Relaxed structures: Pnma GdAlO3(001) on F-43m SiC(110)

1 cell of GdAlO3(001) on 3 of SiC(110), with [100] along [1-1-2]; the film is strained by +1.8% and +0.9% in the plane and −0.7% along its normal. The learned potential PET-MAD placed the film on the substrate, for up to three pairs of terminations. DFT then relaxed up to 6 Å on each side of the interface, with the rest of the substrate held and the rest of the film rigid, and the same atoms of each slab alone.

The interface (14 Al, 36 C, 14 Gd, 42 O and 36 Si atoms), relaxed in r2SCAN+rVV10:
142
Lattice="3.0762 4.3503 0 -6.1523 4.3503 0 0 0 50.4" pbc="T T F"
C -0.002 1.129 7.426
C -3.079 5.479 7.426
C -0.002 5.479 7.426
Si -1.542 1.952 7.663
Si -4.618 6.303 7.663
Si -1.542 6.303 7.663
Si -0.001 0.003 8.895
C -4.616 3.291 8.932
C -1.54 3.291 8.932
C 1.536 3.291 8.932
Si -3.077 4.353 8.895
Si -0.001 4.353 8.895
C -0.002 1.084 10.477
Si -1.539 2.173 10.503
Si 1.537 2.173 10.503
C -3.078 5.435 10.477
C -0.002 5.435 10.477
Si -1.539 6.523 10.503
Si -0.001 0.002 12.017
C -4.616 3.267 12.021
C -1.54 3.267 12.021
C 1.537 3.267 12.021
Si -3.077 4.353 12.017
Si -0.001 4.353 12.017
C 0 1.088 13.556
Si -1.538 2.175 13.556
Si 1.538 2.175 13.556
C -3.076 5.438 13.556
C 0 5.438 13.556
Si -1.538 6.525 13.556
Si 0 0 15.094
C -4.614 3.263 15.094
C -1.538 3.263 15.094
C 1.538 3.263 15.094
Si -3.076 4.35 15.094
Si 0 4.35 15.094
C 0 1.088 16.632
Si -1.538 2.175 16.632
Si 1.538 2.175 16.632
C -3.076 5.438 16.632
C 0 5.438 16.632
Si -1.538 6.525 16.632
Si 0 0 18.17
C -4.614 3.263 18.17
C -1.538 3.263 18.17
C 1.538 3.263 18.17
Si -3.076 4.35 18.17
Si 0 4.35 18.17
C -0.002 1.081 19.706
Si -1.537 2.175 19.701
Si 1.532 2.177 19.722
C -3.076 5.447 19.699
C 0.002 5.439 19.712
Si -1.533 6.527 19.72
C -1.535 3.259 21.224
Si -3.068 4.362 21.224
Si -3.076 8.685 21.235
C -4.604 3.266 21.272
C 1.526 3.257 21.281
Si -0.008 4.354 21.252
C 0.002 1.052 22.764
Si -1.515 2.16 22.767
C -3.078 5.473 22.751
C 0.004 5.468 22.805
Si 1.515 2.159 22.852
Si -1.533 6.553 22.854
Si -3.006 4.268 24.135
C -1.505 3.271 24.191
Si 3.019 4.268 24.229
Si -0.007 4.302 24.251
C 1.499 3.228 24.419
C -4.587 3.313 24.48
O -2.724 5.143 25.515
O -0.368 0.899 25.594
O 0.003 5.112 25.841
Al -1.637 6.319 26.365
Gd -1.617 2.887 26.525
Al 1.604 4.072 26.526
Gd -4.576 5.399 26.6
O -3.14 7.286 27.011
O 0.424 3.009 27.577
O -3.622 2.808 27.724
O -1.99 4.959 27.812
O -1.171 0.859 28.016
O -4.671 5.112 28.803
Al -0.033 1.93 29.145
Al -3.029 4.118 29.1
Gd -0.117 5.068 29.058
Gd -2.949 7.525 29.221
O -1.496 3.059 29.529
O 1.127 2.994 30.219
O -2.5 5.5 30.306
O -4.001 3.281 30.535
O -0.408 0.806 30.63
O 0.054 5.247 31.29
Gd -4.484 5.362 31.643
Al 1.524 4.082 31.716
Al -1.553 6.257 31.717
Gd -1.7 2.801 31.791
O -3.159 7.267 32.143
O 0.33 3.028 32.815
O -2.134 4.843 32.851
O -1.207 0.853 33.208
O -3.673 2.668 33.173
O -4.697 5.093 33.879
Gd -0.16 4.976 34.232
Al -0.015 1.907 34.306
Al -3.091 4.082 34.306
Gd -2.944 7.537 34.379
O -1.485 3.07 34.732
O 1.177 2.959 35.405
O -2.509 5.495 35.44
O -0.361 0.783 35.795
O -4.049 3.32 35.761
O 0.054 5.247 36.468
Gd -4.484 5.362 36.821
Al 1.524 4.082 36.894
Al -1.553 6.257 36.895
Gd -1.7 2.801 36.969
O -3.159 7.267 37.321
O 0.319 3.013 37.941
O -2.147 4.831 38.017
O -3.653 2.638 38.32
O 1.888 5.167 38.439
O -4.711 5.122 39.006
Al -0.003 1.909 39.454
Al -3.091 4.097 39.457
Gd -0.165 4.972 39.458
Gd -2.963 7.524 39.525
O -1.483 3.058 39.92
O 1.123 3.048 40.439
O -4.166 3.376 40.705
O -2.437 5.434 40.675
O -0.408 0.79 41.182
O 0.035 5.295 41.851
Al 1.545 3.844 42.015
Al -1.375 6.585 42.03
Gd -1.471 2.799 42.137
Gd -4.38 5.25 42.165
O -3.07 7.156 42.46
O 0.508 2.755 43.004
O -3.402 3.413 43.059

The strained slab of Pnma GdAlO3(001) alone (14 Al, 14 Gd and 42 O atoms), relaxed in r2SCAN+rVV10:
70
Lattice="3.0762 4.3503 0 -6.1523 4.3503 0 0 0 30.72" pbc="T T F"
O -0.515 1.103 6.62
O -2.702 4.801 6.568
O -0.001 5.34 7.222
Gd -1.723 2.949 7.488
Gd -4.681 5.306 7.53
Al 1.563 4.331 7.614
Al -1.696 5.973 7.584
O -3.097 7.296 7.736
O 0.453 3.039 8.499
O -3.721 2.84 8.879
O -2.031 4.932 8.974
O -1.075 0.783 9.18
O -4.657 5.155 9.787
Gd -0.093 5.06 10.12
Al 0 1.928 10.2
Al -3.069 4.106 10.192
Gd -2.936 7.517 10.167
O -1.482 3.042 10.569
O 1.147 3.021 11.238
O -2.505 5.511 11.372
O -4.018 3.306 11.601
O -0.372 0.819 11.703
O 0.067 5.263 12.345
Gd -4.471 5.377 12.698
Gd -1.687 2.817 12.846
Al 1.536 4.097 12.771
Al -1.54 6.273 12.772
O -3.146 7.283 13.198
O 0.342 3.044 13.87
O -2.121 4.859 13.906
O -3.66 2.684 14.228
O -1.195 0.869 14.262
O -4.684 5.109 14.934
Gd -0.148 4.992 15.288
Al -0.003 1.922 15.361
Al -3.078 4.098 15.362
Gd -2.932 7.552 15.434
O -1.472 3.086 15.787
O 1.189 2.975 16.46
O -2.497 5.511 16.495
O -4.036 3.336 16.816
O -0.348 0.799 16.851
O 0.067 5.263 17.523
Al 1.536 4.097 17.95
Gd -4.471 5.377 17.876
Gd -1.687 2.817 18.024
Al -1.54 6.273 17.95
O -3.146 7.283 18.376
O 0.332 3.029 18.996
O -2.134 4.847 19.072
O -3.64 2.653 19.375
O -1.176 0.833 19.494
O -4.699 5.138 20.061
Al 0.009 1.924 20.509
Al -3.078 4.113 20.512
Gd -0.153 4.987 20.513
Gd -2.95 7.54 20.58
O -1.471 3.073 20.975
O 1.135 3.063 21.494
O -2.425 5.45 21.73
O -4.153 3.392 21.76
O -0.395 0.805 22.237
O 0.048 5.31 22.906
Al 1.558 3.859 23.07
Al -1.363 6.601 23.085
Gd -1.459 2.815 23.192
Gd -4.367 5.265 23.22
O -3.058 7.172 23.515
O 0.521 2.77 24.059
O -3.389 3.428 24.114

The interface (14 Al, 36 C, 14 Gd, 42 O and 36 Si atoms), relaxed in r2SCAN+rVV10:
142
Lattice="3.0762 4.3503 0 -6.1523 4.3503 0 0 0 50.4" pbc="T T F"
C -0.002 1.129 7.504
C -3.079 5.479 7.504
C -0.002 5.479 7.504
Si -1.542 1.952 7.741
Si -4.618 6.303 7.741
Si -1.542 6.303 7.741
Si -0.001 0.003 8.973
C -4.616 3.291 9.011
C -1.54 3.291 9.011
C 1.536 3.291 9.011
Si -3.077 4.353 8.973
Si -0.001 4.353 8.973
C -0.002 1.084 10.555
Si -1.539 2.173 10.581
Si 1.537 2.173 10.581
C -3.078 5.435 10.555
C -0.002 5.435 10.555
Si -1.539 6.523 10.581
Si -0.001 0.002 12.096
C -4.616 3.267 12.1
C -1.54 3.267 12.1
C 1.537 3.267 12.1
Si -3.077 4.353 12.096
Si -0.001 4.353 12.096
C 0 1.088 13.634
Si -1.538 2.175 13.634
Si 1.538 2.175 13.634
C -3.076 5.438 13.634
C 0 5.438 13.634
Si -1.538 6.525 13.634
Si 0 0 15.172
C -4.614 3.263 15.172
C -1.538 3.263 15.172
C 1.538 3.263 15.172
Si -3.076 4.35 15.172
Si 0 4.35 15.172
C 0 1.088 16.71
Si -1.538 2.175 16.71
Si 1.538 2.175 16.71
C -3.076 5.438 16.71
C 0 5.438 16.71
Si -1.538 6.525 16.71
Si 0 0 18.248
C -4.614 3.263 18.248
C -1.538 3.263 18.248
C 1.538 3.263 18.248
Si -3.076 4.35 18.248
Si 0 4.35 18.248
C -0.001 1.082 19.784
Si -1.537 2.175 19.779
Si 1.533 2.178 19.801
C -3.075 5.446 19.778
C 0.001 5.438 19.791
Si -1.533 6.528 19.798
C -1.536 3.258 21.302
Si -3.068 4.362 21.302
Si -0.008 4.354 21.331
Si -3.076 8.685 21.313
C -4.604 3.266 21.352
C 1.526 3.257 21.36
C 0.002 1.052 22.844
Si -1.514 2.16 22.846
C -3.078 5.473 22.831
Si 1.515 2.159 22.932
C 0.004 5.468 22.886
Si -1.533 6.553 22.933
Si -3.006 4.268 24.214
C -1.506 3.271 24.271
Si -0.007 4.302 24.331
Si 3.019 4.268 24.309
C 1.499 3.227 24.5
C -4.587 3.312 24.561
O -2.723 5.142 25.596
O -0.369 0.899 25.674
O 0.002 5.113 25.921
Al -1.637 6.32 26.443
Gd -1.618 2.888 26.603
Al 1.604 4.073 26.606
Gd -4.576 5.4 26.677
O -3.141 7.287 27.09
O 0.423 3.011 27.658
O -3.622 2.809 27.805
O -1.99 4.96 27.892
O -1.171 0.859 28.096
O -4.671 5.113 28.883
Gd -0.117 5.069 29.135
Al -0.033 1.932 29.224
Al -3.029 4.119 29.179
Gd -2.949 7.527 29.298
O -1.496 3.06 29.609
O 1.128 2.996 30.298
O -2.5 5.501 30.385
O -4.001 3.283 30.615
O -0.407 0.808 30.71
O 0.054 5.249 31.368
Gd -4.484 5.364 31.721
Al 1.524 4.083 31.794
Al -1.553 6.259 31.795
Gd -1.7 2.803 31.869
O -3.159 7.269 32.221
O 0.33 3.03 32.893
O -2.134 4.845 32.93
O -1.207 0.855 33.286
O -3.672 2.67 33.251
O -4.697 5.095 33.957
Gd -0.16 4.978 34.311
Al -0.015 1.909 34.384
Al -3.091 4.084 34.385
Gd -2.944 7.539 34.458
O -1.485 3.072 34.81
O 1.177 2.961 35.483
O -2.509 5.497 35.518
O -4.049 3.322 35.839
O -0.361 0.785 35.874
O 0.054 5.249 36.546
Gd -4.484 5.364 36.899
Gd -1.7 2.803 37.047
Al 1.524 4.083 36.973
Al -1.553 6.259 36.973
O -3.159 7.269 37.399
O 0.33 3.003 38.003
O -2.169 4.782 38.016
O -1.191 0.856 38.473
O -3.694 2.634 38.461
O -4.704 5.067 39.126
Al -0.017 1.918 39.538
Al -3.083 4.089 39.544
Gd -0.159 4.972 39.457
Gd -2.914 7.606 39.639
O -1.462 3.128 39.976
O 1.139 3.059 40.463
O -2.396 5.56 40.464
O -0.416 0.847 41.106
O -3.962 3.354 41.101
O 0.12 5.367 41.901
Al 1.486 3.962 42.002
Al -1.657 6.184 42.002
Gd -1.586 2.95 42.183
Gd -4.456 5.419 42.17
O -3.116 7.314 42.37
O 0.447 2.807 42.978
O -2.403 4.819 42.978

The strained slab of Pnma GdAlO3(001) alone (14 Al, 14 Gd and 42 O atoms), relaxed in r2SCAN+rVV10:
70
Lattice="3.0762 4.3503 0 -6.1523 4.3503 0 0 0 30.24" pbc="T T F"
O -0.482 1.039 6.462
O -3.755 3.354 6.461
O 0.004 5.196 7.102
Gd -1.693 2.799 7.304
Gd -4.587 5.233 7.288
Al 1.583 4.237 7.452
Al -1.427 6.366 7.451
O -3.192 7.202 7.541
O 0.447 2.998 8.389
O -2.218 4.884 8.392
O -1.12 0.791 8.98
O -3.771 2.667 8.976
O -4.688 5.086 9.538
Al 0.004 1.92 9.949
Al -3.086 4.103 9.944
Gd -0.164 4.956 9.856
Gd -2.951 7.543 10.002
O -1.481 3.098 10.311
O 1.143 2.988 11.033
O -2.459 5.526 11.045
O -0.377 0.823 11.467
O -4.002 3.374 11.454
O 0.064 5.267 12.105
Al 1.534 4.102 12.531
Gd -4.474 5.382 12.458
Al -1.543 6.278 12.532
Gd -1.69 2.821 12.606
O -3.149 7.287 12.958
O 0.34 3.048 13.63
O -2.124 4.864 13.666
O -1.198 0.874 14.023
O -3.663 2.689 13.988
O -4.687 5.114 14.694
Gd -0.15 4.996 15.048
Al -0.006 1.927 15.121
Al -3.081 4.103 15.122
Gd -2.934 7.557 15.194
O -1.475 3.091 15.547
O 1.187 2.98 16.22
O -2.499 5.515 16.255
O -0.351 0.803 16.61
O -4.039 3.341 16.576
O 0.064 5.267 17.283
Gd -4.474 5.382 17.636
Al 1.534 4.102 17.709
Al -1.543 6.278 17.71
Gd -1.69 2.821 17.784
O -3.149 7.287 18.136
O 0.34 3.022 18.74
O -2.16 4.8 18.752
O -1.181 0.874 19.21
O -3.684 2.652 19.198
O -4.694 5.086 19.863
Gd -0.149 4.99 20.194
Al -0.007 1.937 20.275
Al -3.073 4.108 20.281
Gd -2.905 7.624 20.376
O -1.452 3.147 20.713
O 1.148 3.077 21.2
O -2.386 5.579 21.201
O -0.406 0.865 21.843
O -3.952 3.373 21.838
O 0.13 5.386 22.638
Al 1.495 3.981 22.739
Al -1.647 6.202 22.739
Gd -1.577 2.968 22.92
Gd -4.446 5.437 22.907
O -3.106 7.332 23.107
O 0.457 2.826 23.715
O -2.393 4.837 23.715
